Relaxed point defects in YHf3N4 (P63/mmc)

Each is one defect in a periodic cell, named by the atoms that it adds and removes. Nearby atoms may have rearranged, and its site needn't be the most stable one. Unless it was free, the lattice is the bulk crystal's, which may come from another functional.

One interstitial Cu atom (CuHf42N56Y14), relaxed in r2SCAN with the lattice free:
113
Lattice="6.5236 5.6376 -0.0038 1.6308 -8.4562 0.009 -0.0061 0.0215 -21.6385" pbc="T T T"
N 1.627 -6.543 -20.358
N 3.256 -3.724 -20.361
N 6.518 -3.72 -20.359
N 1.624 -0.903 -20.365
N 4.89 -0.904 -20.364
N 3.253 1.914 -20.368
N 6.524 1.915 -20.365
Hf 1.618 -4.662 -19.022
Hf 4.891 -4.661 -19.03
Hf 3.261 -1.842 -19.033
Hf 6.515 -1.841 -19.038
Hf 1.63 0.981 -19.04
Hf 4.886 0.978 -19.032
Hf 6.519 3.786 -19.049
N 1.627 -8.421 -17.909
N 3.258 0.04 -17.851
N 6.516 0.042 -17.856
N 4.89 2.856 -17.851
N 3.261 -5.597 -17.85
N 1.624 -2.782 -17.847
N 4.882 -2.781 -17.843
Y 1.623 -6.529 -16.265
Y 3.251 -3.725 -16.276
Y 6.51 -3.727 -16.283
Y 1.633 -0.903 -16.291
Y 4.892 -0.893 -16.286
Y 3.27 1.918 -16.287
Y 6.509 1.936 -16.26
N 1.627 -8.437 -15.009
N 3.28 -5.586 -14.713
N 4.846 -2.816 -14.698
N 1.617 -2.719 -14.687
N 3.313 0.023 -14.701
N 6.489 0.07 -14.719
N 4.891 2.873 -14.655
Hf 6.434 -1.849 -13.58
Hf 1.712 0.963 -13.585
Hf 4.866 -4.691 -13.473
Hf 1.605 -4.552 -13.542
Hf 3.266 -1.853 -13.462
Hf 4.919 0.987 -13.446
Hf 6.506 3.941 -13.438
N 1.623 -8.22 -12.671
Cu 1.628 -6.479 -12.076
N 3.275 -3.702 -12.094
N 4.865 -0.923 -12.123
N 3.287 1.889 -12.119
N 6.516 1.973 -12.136
N 6.267 -3.9 -12.008
N 1.865 -1.077 -11.995
Hf 1.619 -2.858 -10.8
Hf 4.906 -2.777 -10.796
Hf 3.263 0.009 -10.803
Hf 4.895 2.81 -10.803
Hf 3.345 -5.572 -10.702
Hf 6.438 0.076 -10.704
Hf 6.533 5.566 -10.671
N 3.27 -1.884 -9.467
N 1.649 -4.652 -9.429
N 4.923 -4.672 -9.441
N 6.506 -1.897 -9.432
N 1.658 0.918 -9.434
N 4.839 0.959 -9.441
N 6.528 3.738 -9.439
Hf 1.628 -6.559 -8.152
Hf 3.25 -3.752 -8.106
Hf 6.511 -3.758 -8.11
Hf 1.649 -0.929 -8.121
Hf 4.91 -0.938 -8.123
Hf 3.258 1.872 -8.12
Hf 6.536 1.881 -8.127
N 3.263 -5.629 -6.942
N 1.633 -2.809 -6.934
N 4.893 -2.81 -6.937
N 0.005 0.006 -6.949
N 3.265 0 -6.936
N 6.525 0 -6.933
N 4.895 2.826 -6.938
Y 1.629 -4.696 -5.376
Y 4.894 -4.692 -5.366
Y 3.265 -1.874 -5.373
Y 6.534 -1.875 -5.374
Y 1.63 0.947 -5.378
Y 4.894 0.946 -5.381
Y 6.526 3.762 -5.377
N 3.264 -5.631 -3.805
N 1.634 -2.811 -3.807
N 4.895 -2.811 -3.805
N 0.004 0.006 -3.811
N 3.265 0.006 -3.807
N 6.524 0.006 -3.808
N 4.895 2.824 -3.811
Hf 1.632 -6.57 -2.623
Hf 3.262 -3.752 -2.628
Hf 6.527 -3.753 -2.629
Hf 1.632 -0.931 -2.631
Hf 4.896 -0.934 -2.63
Hf 3.264 1.887 -2.636
Hf 6.526 1.887 -2.633
N 1.63 -4.688 -1.3
N 4.894 -4.689 -1.301
N 3.265 -1.869 -1.302
N 6.525 -1.868 -1.301
N 1.636 0.95 -1.305
N 4.892 0.951 -1.307
N 6.526 3.764 -1.306
Hf 1.629 -8.446 -0.008
Hf 3.261 -5.622 -0.009
Hf 1.637 -2.806 -0.014
Hf 4.897 -2.809 -0.011
Hf 3.266 0.009 -0.012
Hf 6.524 0.018 -0.009
Hf 4.89 2.831 -0.012

One interstitial C atom (CHf42N56Y14), relaxed in r2SCAN with the lattice free:
113
Lattice="6.5167 5.6186 -0.0189 1.6286 -8.4272 0.0285 -0.0004 0.0723 -21.5625" pbc="T T T"
Hf 6.521 0.022 -21.558
Hf 6.52 5.636 -21.579
Hf 3.262 -5.605 -21.535
Hf 1.625 -2.787 -21.549
Hf 4.895 -2.79 -21.549
N 3.256 -3.716 -20.256
N 1.635 -0.913 -20.26
N 4.889 -0.913 -20.261
N 3.264 1.897 -20.266
N 6.517 1.899 -20.269
N 1.625 -6.531 -20.239
N 6.516 -3.721 -20.248
Hf 6.517 3.775 -18.954
Hf 1.632 -4.653 -18.919
Hf 4.888 -4.652 -18.92
Hf 3.257 -1.84 -18.926
Hf 6.518 -1.842 -18.931
Hf 1.631 0.969 -18.944
Hf 4.888 0.968 -18.943
N 4.89 -2.772 -17.751
N 3.259 0.036 -17.758
N 6.517 0.035 -17.759
N 4.888 2.845 -17.765
N 6.517 5.654 -17.776
N 3.261 -5.582 -17.737
N 1.629 -2.774 -17.747
Y 1.629 -6.514 -16.167
Y 3.259 -3.704 -16.182
Y 6.518 -3.707 -16.177
Y 1.628 -0.895 -16.188
Y 4.889 -0.896 -16.185
Y 3.26 1.911 -16.196
Y 6.517 1.913 -16.195
N 3.257 -5.574 -14.602
N 1.63 -2.765 -14.608
N 4.886 -2.765 -14.609
N 0.003 0.047 -14.623
N 3.258 0.044 -14.623
N 6.518 0.045 -14.626
N 4.886 2.853 -14.633
Hf 6.509 3.797 -13.452
Hf 1.63 -4.636 -13.425
Hf 4.887 -4.636 -13.427
Hf 3.257 -1.822 -13.436
Hf 6.519 -1.823 -13.438
Hf 1.633 0.981 -13.433
Hf 4.891 0.982 -13.434
N 1.623 -6.495 -12.092
N 3.262 -3.692 -12.095
N 6.52 -3.697 -12.099
N 1.635 -0.892 -12.118
N 4.883 -0.883 -12.11
N 3.255 1.93 -12.131
N 6.52 1.927 -12.121
Hf 1.641 -8.362 -10.792
Hf 3.265 -5.575 -10.79
Hf 1.613 -2.745 -10.821
Hf 4.905 -2.745 -10.822
Hf 3.247 0.071 -10.81
Hf 6.523 0.055 -10.822
Hf 4.874 2.85 -10.834
N 1.63 -4.618 -9.527
N 4.891 -4.614 -9.519
N 3.252 -1.831 -9.54
N 6.521 -1.814 -9.525
N 1.625 0.993 -9.518
N 4.899 0.993 -9.533
N 6.507 3.8 -9.548
Hf 1.635 -6.514 -8.166
Hf 3.258 -3.674 -8.212
Hf 6.523 -3.693 -8.179
Hf 1.625 -0.862 -8.173
Hf 4.894 -0.879 -8.19
Hf 3.252 1.912 -8.197
Hf 6.508 1.931 -8.193
N 1.486 -2.674 -7.071
N 5.04 -2.673 -7.063
N 1.627 -8.399 -6.96
N 3.264 -0.002 -6.985
N 6.478 0.04 -7
N 4.917 2.839 -7.005
C 3.256 -5.556 -6.849
N 3.259 -4.245 -6.25
Y 3.261 -2.043 -5.46
Y 6.521 -1.9 -5.39
Y 1.64 0.903 -5.384
Y 4.842 0.884 -5.398
Y 6.547 3.738 -5.414
Y 1.446 -4.737 -5.322
Y 5.071 -4.74 -5.321
N 1.634 -2.87 -3.803
N 4.885 -2.871 -3.799
N 3.266 -0.072 -3.819
N 6.484 -0.079 -3.771
N 4.916 2.73 -3.776
N 6.521 5.571 -3.831
N 3.259 -5.692 -3.739
Hf 1.626 -6.628 -2.577
Hf 3.26 -3.821 -2.588
Hf 6.539 -3.803 -2.592
Hf 1.636 -0.995 -2.632
Hf 4.876 -1.004 -2.62
Hf 3.262 1.807 -2.602
Hf 6.504 1.811 -2.598
N 1.637 -4.738 -1.267
N 4.89 -4.735 -1.275
N 3.251 -1.934 -1.285
N 6.506 -1.928 -1.28
N 1.633 0.878 -1.299
N 4.887 0.871 -1.285
N 6.53 3.689 -1.297
Hf 3.258 -0.053 -0.001
Hf 4.883 2.76 -0.008

One interstitial B atom (BHf42N56Y14), relaxed in r2SCAN with the lattice free:
113
Lattice="-6.4845 -5.6248 -0.0135 -8.1266 2.8368 -0.0084 -0.0276 -0.0178 -21.6013" pbc="T T T"
N -9.749 -3.751 -20.345
N -6.503 -3.758 -20.336
N -1.633 -0.95 -20.333
N -11.377 -0.925 -20.344
N -8.128 -0.936 -20.34
N -4.881 -0.945 -20.334
N -6.512 1.881 -20.336
Hf -8.124 -4.695 -19.015
Hf -13.002 -1.869 -19.023
Hf -9.755 -1.871 -19.021
Hf -6.506 -1.882 -19.015
Hf -3.259 -1.887 -19.005
Hf -8.133 0.942 -19.012
Hf -4.888 0.935 -19.01
N -11.379 -2.808 -17.836
N -8.132 -2.813 -17.839
N -4.882 -2.825 -17.831
N -9.759 0.001 -17.834
N -6.515 -0.001 -17.825
N -3.267 -0.011 -17.828
N -8.142 2.817 -17.835
Y -9.762 -3.752 -16.287
Y -6.495 -3.755 -16.267
Y -1.641 -0.967 -16.272
Y -11.383 -0.929 -16.26
Y -8.132 -0.941 -16.252
Y -4.894 -0.949 -16.256
Y -6.516 1.888 -16.249
N -11.365 -2.819 -14.705
N -8.16 -2.799 -14.715
N -4.87 -2.82 -14.705
N -9.759 0 -14.683
N -6.522 0.023 -14.691
N -3.281 -0.017 -14.705
N -8.142 2.786 -14.712
Hf -8.122 -4.702 -13.648
Hf -12.992 -1.853 -13.485
Hf -9.774 -1.881 -13.485
Hf -6.49 -1.875 -13.5
Hf -3.279 -1.893 -13.487
Hf -8.147 0.923 -13.474
Hf -4.904 0.935 -13.49
N -9.966 -3.636 -12.196
N -1.641 -1.181 -12.185
B -6.52 -3.766 -12.113
N -11.352 -0.923 -12.128
N -8.129 -0.899 -12.115
N -4.817 -0.887 -12.104
N -6.487 1.863 -12.12
N -7.758 -4.472 -11.664
Hf -3.025 0.142 -10.898
Hf -11.378 -2.784 -10.812
Hf -4.847 -2.783 -10.83
Hf -9.768 0.017 -10.809
Hf -6.439 0.006 -10.82
Hf -8.094 -2.674 -10.749
Hf -8.025 2.783 -10.741
N -12.948 -1.855 -9.466
N -9.729 -1.824 -9.491
N -6.471 -1.821 -9.461
N -3.197 -1.811 -9.515
N -8.074 0.937 -9.488
N -4.808 0.946 -9.529
N -8.094 -4.682 -9.288
Hf -9.715 -3.724 -8.154
Hf -6.467 -3.737 -8.163
Hf -11.351 -0.913 -8.152
Hf -4.828 -0.916 -8.184
Hf -8.089 -0.902 -8.127
Hf -1.592 -0.926 -8.121
Hf -6.471 1.908 -8.121
N -14.58 -2.777 -6.961
N -11.34 -2.781 -6.967
N -8.087 -2.791 -6.954
N -4.839 -2.782 -6.97
N -9.725 0.031 -6.966
N -6.455 0.022 -6.976
N -3.223 0.013 -6.958
Y -8.084 -4.669 -5.397
Y -6.464 -1.853 -5.397
Y -3.218 -1.863 -5.393
Y -12.962 -1.838 -5.408
Y -9.715 -1.849 -5.402
Y -8.094 0.967 -5.392
Y -4.845 0.961 -5.394
N -14.582 -2.778 -3.837
N -11.338 -2.784 -3.835
N -8.088 -2.79 -3.83
N -4.839 -2.797 -3.826
N -9.72 0.032 -3.828
N -6.469 0.027 -3.826
N -3.223 0.018 -3.818
Hf -11.344 -0.904 -2.652
Hf -8.094 -0.915 -2.65
Hf -9.711 -3.726 -2.648
Hf -6.466 -3.736 -2.647
Hf -4.846 -0.921 -2.648
Hf -1.598 -0.924 -2.641
Hf -6.476 1.904 -2.642
N -8.091 -4.676 -1.328
N -9.72 -1.85 -1.326
N -6.47 -1.855 -1.321
N -3.222 -1.864 -1.316
N -12.966 -1.842 -1.331
N -8.102 0.966 -1.322
N -4.852 0.957 -1.318
Hf -14.593 -2.778 -0.039
Hf -11.344 -2.787 -0.037
Hf -8.097 -2.799 -0.031
Hf -4.849 -2.805 -0.024
Hf -9.723 0.026 -0.035
Hf -6.477 0.023 -0.026
Hf -3.233 0.012 -0.021
